Relaxed structures from a DFT study of a free-standing 0.8 nm thick (110) film of CoAl (Pm-3m); 4 atomic layers

They can include metastable forms, forms that only their symmetry keeps from distorting, and reference structures, such as a clean host or a free molecule. Many lattices were held, and may come from another functional.

A film (4 Al and 4 Co atoms), relaxed in PBEsol:
8
Lattice="2.8232 0 0 0 3.9926 0 0 0 21" pbc="T T F"
Al 1.412 0 7.411
Co 0 1.996 7.589
Co 0 0 9.509
Al 1.412 1.996 9.507
Al 1.412 0 11.493
Co 0 1.996 11.491
Co 0 0 13.411
Al 1.412 1.996 13.589
